Relaxed point defects in CuHg2BS4 (Pmn21)

Each is one defect in a periodic cell, named by the atoms that it adds and removes. Nearby atoms may have rearranged, and its site needn't be the most stable one. Unless it was free, the lattice is the bulk crystal's, which may come from another functional.

Cu in place of one Hg atom (B22Cu23Hg43S88, charge -1), relaxed in r2SCAN:
176
Lattice="7.3502 13.3572 0 14.7003 0 -6.3002 -7.3502 6.6786 -12.6005" pbc="T T T"
S 7.366 12.342 -16.914
S 14.704 19.027 -16.927
S 10.967 12.781 -16.596
S 11.034 19.485 -16.603
S 9.411 8.685 -16.492
S 5.343 8.74 -16.223
S 9.367 15.414 -16.228
S 12.671 15.4 -16.244
Cu 7.433 7.651 -15.792
B 3.688 7.842 -15.709
Hg 9.215 11.043 -15.653
Cu 7.339 14.284 -15.727
B 11.015 14.494 -15.717
Hg 5.458 11.226 -15.613
Hg 9.268 17.919 -15.603
Hg 12.8 17.897 -15.613
S 3.666 7.688 -13.784
S 10.987 7.706 -13.833
S 11.022 14.347 -13.789
S 3.675 14.366 -13.78
S -3.832 7.795 -13.736
S 7.36 7.242 -13.477
S -0.018 7.244 -13.441
S 0 13.919 -13.435
S 7.346 13.915 -13.444
S 14.706 13.911 -13.45
S 5.701 4.62 -13.086
S 9.009 4.622 -13.08
S -1.65 11.29 -13.073
S 1.657 11.301 -13.068
S 5.694 11.297 -13.083
S 9.003 11.299 -13.113
S 13.049 11.289 -13.093
S 1.679 17.981 -13.07
S 5.684 17.998 -13.083
S 9.004 17.975 -13.082
B -0.001 5.527 -12.566
B 7.356 5.531 -12.573
Cu 3.687 5.739 -12.59
Cu 11.015 5.773 -12.59
B -0.006 12.2 -12.552
B 7.351 12.193 -12.571
B 14.699 12.194 -12.562
Cu -3.748 12.313 -12.593
Cu 3.687 12.421 -12.581
Cu 11.021 12.393 -12.597
B 0.036 18.911 -12.556
Cu 3.683 19.189 -12.587
Cu -5.592 8.762 -12.505
Hg -1.887 8.764 -12.464
Hg 5.58 8.795 -12.465
Hg 9.107 8.822 -12.452
Hg 12.889 8.782 -12.47
Hg -1.805 15.492 -12.477
Hg 5.571 15.498 -12.455
Hg 12.92 15.472 -12.458
Hg 1.747 8.797 -12.442
Hg 1.765 15.482 -12.445
Hg 9.126 15.468 -12.444
Hg 16.48 15.472 -12.44
S 0.011 5.672 -10.639
S 7.358 5.688 -10.645
S 7.365 12.341 -10.642
S -0.01 12.353 -10.627
S 14.706 12.353 -10.636
S -3.649 6.106 -10.306
S 3.683 6.121 -10.299
S 11.04 6.122 -10.301
S 3.677 12.803 -10.293
S 11.036 12.799 -10.302
S -2 8.737 -9.94
S 2.028 8.735 -9.924
S 5.337 8.745 -9.933
S 9.388 8.744 -9.93
S 12.7 8.731 -9.935
S 2.028 15.421 -9.925
S 5.343 15.415 -9.929
S 9.38 15.41 -9.927
S 12.69 15.421 -9.934
S 16.734 15.423 -9.916
B -3.684 7.849 -9.469
Cu -0.002 7.604 -9.424
Cu 7.358 7.635 -9.446
Cu 14.705 7.59 -9.418
B 3.684 7.838 -9.409
B 11.041 7.837 -9.412
Cu -0.01 14.302 -9.439
Cu 7.348 14.273 -9.434
Cu 14.704 14.304 -9.438
B 3.683 14.52 -9.408
B 11.037 14.514 -9.408
B 18.392 14.52 -9.397
Hg -1.886 4.556 -9.283
Hg 1.901 4.557 -9.296
Hg 5.464 4.565 -9.288
Hg 9.258 4.581 -9.289
Hg 12.828 4.567 -9.277
Hg -1.963 11.236 -9.326
Hg 1.884 11.238 -9.298
Hg 5.453 11.246 -9.295
Hg 9.264 11.246 -9.283
Hg 12.809 11.236 -9.29
Hg 16.611 11.245 -9.296
Hg 1.914 17.925 -9.299
S 3.679 7.68 -7.483
S 11.044 7.687 -7.486
S 3.684 14.367 -7.483
S 11.043 14.362 -7.484
S 18.439 14.377 -7.478
S 7.355 7.237 -7.15
S 0.003 7.232 -7.135
S 14.751 7.169 -7.138
S 7.361 13.916 -7.148
S 14.717 13.913 -7.143
S -1.662 4.624 -6.764
S 1.644 4.601 -6.781
S 5.688 4.615 -6.766
S 9 4.616 -6.773
S 1.658 11.291 -6.775
S 5.7 11.296 -6.77
S 9.01 11.301 -6.767
S 13.049 11.284 -6.766
S 16.365 11.288 -6.775
S 20.425 11.322 -6.786
S 16.307 4.398 -6.69
S 13.028 4.599 -6.749
B 7.346 5.522 -6.257
Cu 3.645 5.728 -6.28
Cu 11.028 5.743 -6.274
B 7.352 12.207 -6.251
B 14.706 12.196 -6.257
Cu 3.68 12.423 -6.29
Cu 11.027 12.434 -6.258
Cu 18.394 12.425 -6.3
Hg 9.194 2.098 -6.157
B 14.719 5.449 -6.236
B -0.001 5.516 -6.249
Hg 12.992 8.757 -6.16
Hg 16.509 8.775 -6.15
Hg 5.593 2.1 -6.109
Hg 13.109 2.097 -6.144
Hg 1.778 8.788 -6.131
Hg 5.576 8.785 -6.132
Hg 9.141 8.789 -6.146
Hg 5.589 15.474 -6.141
Hg 9.154 15.451 -6.124
S 0.029 5.654 -4.326
S 7.354 5.689 -4.333
S 7.36 12.384 -4.328
S 14.71 12.356 -4.333
S 3.656 6.114 -3.995
S 11.024 6.126 -3.99
S 3.682 12.807 -3.998
S 11.022 12.826 -3.964
S -2.001 2.062 -3.624
S 2.018 2.094 -3.628
S 5.322 2.072 -3.588
S 9.375 2.06 -3.629
S 2.023 8.734 -3.611
S 5.332 8.737 -3.612
S 9.38 8.747 -3.625
S 12.689 8.74 -3.631
Cu 7.344 0.938 -3.129
B 3.649 1.187 -3.059
Cu 7.363 7.631 -3.12
B 3.677 7.824 -3.099
B 11.033 7.84 -3.104
Cu 7.366 14.311 -3.066
Hg 5.451 4.59 -2.989
Hg 9.243 4.566 -2.988
Hg 12.796 11.242 -3.008
Hg 5.474 11.255 -3.001
Hg 9.248 11.251 -2.989
Hg 1.916 4.607 -2.851
S 3.675 7.615 -1.179
S 0.166 0.605 -0.783
